Relaxed structures: Fm-3m YN(100) on I-42m Ag2BaGeS4(001)

4 cells of YN(100) on 1 of Ag2BaGeS4(001), with [01-1] along [010]; the film is strained by −1.4% and −1.4% in the plane and +0.8% along its normal. The learned potential PET-MAD placed the film on the substrate, for up to three pairs of terminations. DFT then relaxed up to 6 Å on each side of the interface, with the rest of the substrate held and the rest of the film rigid, and the same atoms of each slab alone.

The interface (12 Ag, 6 Ba, 6 Ge, 40 N, 24 S and 40 Y atoms), relaxed in r2SCAN+rVV10:
128
Lattice="6.8125 0 0 0 6.8125 0 0 0 61.44" pbc="T T F"
S 5.536 5.429 6.945
S 1.258 1.415 6.958
Ag 6.803 3.42 7.041
Ge 6.805 0.008 8.123
Ba 3.406 3.408 8.384
S 1.311 5.57 9.439
S 5.498 1.253 9.455
Ag 0 3.415 10.144
Ag 3.403 0 10.254
S 2.094 2.119 11.027
S 4.715 4.698 11.028
Ba 0 0 12.258
Ge 3.406 3.406 12.258
S 4.7 2.113 13.509
S 2.113 4.7 13.509
Ag 3.406 0 14.258
Ag 0 3.406 14.258
S 1.293 1.293 15.007
S 5.519 5.519 15.007
Ge 0 0 16.258
Ba 3.406 3.406 16.258
S 5.519 1.293 17.509
S 1.293 5.519 17.509
Ag 3.406 0 18.259
Ag 0 3.406 18.259
S 2.113 2.113 19.008
S 4.7 4.7 19.008
Ba 0 0 20.259
Ge 3.406 3.406 20.259
S 4.7 2.113 21.51
S 2.113 4.7 21.51
Ag 3.406 0 22.259
Ag 0 3.406 22.259
S 1.293 1.293 23.009
S 5.519 5.519 23.009
Ge 0 0 24.259
Ba 3.406 3.406 24.259
S 5.511 1.286 25.51
S 1.298 5.522 25.509
Ag 6.81 3.405 26.242
Ag 3.407 6.806 26.368
S 2.101 2.128 27.057
S 4.708 4.675 27.069
Ba -0.001 6.809 28.182
Ge 3.402 3.397 28.344
S 4.734 1.994 29.443
S 2.064 4.795 29.442
Ag 3.4 6.8 30.164
Y 5.103 1.726 32.346
Y 1.701 5.053 32.345
Y 1.682 1.721 32.433
Y 5.121 5.059 32.432
N 3.401 6.796 32.443
N 6.807 6.797 32.392
N 3.401 3.391 32.534
N 6.808 3.39 32.513
N 1.695 1.677 34.789
N 5.105 1.677 34.837
Y 3.402 3.39 34.831
Y 6.808 3.39 34.837
N 1.698 5.102 34.837
N 5.109 5.103 34.789
Y 3.402 6.796 34.819
Y 6.808 6.796 34.812
Y 1.699 1.687 37.287
Y 5.105 1.687 37.287
N 3.402 3.39 37.287
N 6.808 3.39 37.287
Y 1.699 5.093 37.287
Y 5.105 5.093 37.287
N 3.402 6.796 37.287
N 6.808 6.796 37.287
N 1.699 1.687 39.751
N 5.105 1.687 39.751
Y 3.402 3.39 39.751
Y 6.808 3.39 39.751
N 1.699 5.093 39.751
N 5.105 5.093 39.751
Y 3.402 6.796 39.751
Y 6.808 6.796 39.751
Y 1.699 1.687 42.214
Y 5.105 1.687 42.214
N 3.402 3.39 42.214
N 6.808 3.39 42.214
Y 1.699 5.093 42.214
Y 5.105 5.093 42.214
N 3.402 6.796 42.214
N 6.808 6.796 42.214
N 1.699 1.687 44.678
N 5.105 1.687 44.678
Y 3.402 3.39 44.678
Y 6.808 3.39 44.678
N 1.699 5.093 44.678
N 5.105 5.093 44.678
Y 3.402 6.796 44.678
Y 6.808 6.796 44.678
Y 1.699 1.687 47.141
Y 5.105 1.687 47.141
N 3.402 3.39 47.141
N 6.808 3.39 47.141
Y 1.699 5.093 47.141
Y 5.105 5.093 47.141
N 3.402 6.796 47.141
N 6.808 6.796 47.141
N 1.699 1.687 49.605
N 5.105 1.687 49.605
Y 3.402 3.39 49.605
Y 6.808 3.39 49.605
N 1.699 5.093 49.605
N 5.105 5.093 49.605
Y 3.402 6.796 49.605
Y 6.808 6.796 49.605
Y 1.701 1.687 52.072
Y 5.107 1.687 52.072
N 3.398 3.39 52.088
N 6.804 3.39 52.088
Y 1.701 5.093 52.072
Y 5.107 5.093 52.072
N 3.398 6.796 52.088
N 6.804 6.796 52.088
N 1.695 1.684 54.431
N 5.101 1.684 54.431
N 1.695 5.09 54.431
N 5.101 5.09 54.431
Y 3.402 3.388 54.476
Y 6.808 3.388 54.476
Y 3.402 6.794 54.476
Y 6.808 6.794 54.476

The strained slab of Fm-3m YN(100) alone (40 N and 40 Y atoms), relaxed in r2SCAN+rVV10:
80
Lattice="6.8125 0 0 0 6.8125 0 0 0 35.84" pbc="T T F"
Y 1.698 1.683 6.888
Y 5.104 1.681 6.889
N 3.398 3.386 6.935
N 6.804 3.384 6.936
Y 1.701 5.089 6.889
Y 5.106 5.087 6.888
N 3.398 6.791 6.935
N 6.804 6.792 6.936
N 1.696 1.684 9.277
N 5.103 1.684 9.277
Y 3.404 3.386 9.293
Y 6.809 3.386 9.293
N 1.696 5.092 9.277
N 5.103 5.091 9.277
Y 3.403 6.792 9.293
Y 6.809 6.792 9.293
Y 1.699 1.684 11.762
Y 5.105 1.684 11.762
N 3.402 3.387 11.762
N 6.809 3.387 11.762
Y 1.699 5.091 11.762
Y 5.105 5.091 11.762
N 3.402 6.794 11.762
N 6.809 6.794 11.762
N 1.699 1.684 14.226
N 5.105 1.684 14.226
Y 3.402 3.387 14.226
Y 6.809 3.387 14.226
N 1.699 5.091 14.226
N 5.105 5.091 14.226
Y 3.402 6.794 14.226
Y 6.809 6.794 14.226
Y 1.699 1.684 16.689
Y 5.105 1.684 16.689
N 3.402 3.387 16.689
N 6.809 3.387 16.689
Y 1.699 5.091 16.689
Y 5.105 5.091 16.689
N 3.402 6.794 16.689
N 6.809 6.794 16.689
N 1.699 1.684 19.153
N 5.105 1.684 19.153
Y 3.402 3.387 19.153
Y 6.809 3.387 19.153
N 1.699 5.091 19.153
N 5.105 5.091 19.153
Y 3.402 6.794 19.153
Y 6.809 6.794 19.153
Y 1.699 1.684 21.616
Y 5.105 1.684 21.616
N 3.402 3.387 21.616
N 6.809 3.387 21.616
Y 1.699 5.091 21.616
Y 5.105 5.091 21.616
N 3.402 6.794 21.616
N 6.809 6.794 21.616
N 1.699 1.684 24.08
N 5.105 1.684 24.08
Y 3.402 3.387 24.08
Y 6.809 3.387 24.08
N 1.699 5.091 24.08
N 5.105 5.091 24.08
Y 3.402 6.794 24.08
Y 6.809 6.794 24.08
Y 1.702 1.684 26.547
Y 5.108 1.684 26.547
Y 1.702 5.09 26.547
Y 5.108 5.09 26.547
N 3.398 3.387 26.563
N 6.805 3.387 26.563
N 3.398 6.793 26.563
N 6.805 6.793 26.563
N 1.696 1.682 28.906
N 5.102 1.682 28.906
N 1.696 5.088 28.906
N 5.102 5.088 28.906
Y 3.402 3.385 28.952
Y 6.808 3.385 28.952
Y 3.402 6.792 28.952
Y 6.808 6.792 28.952
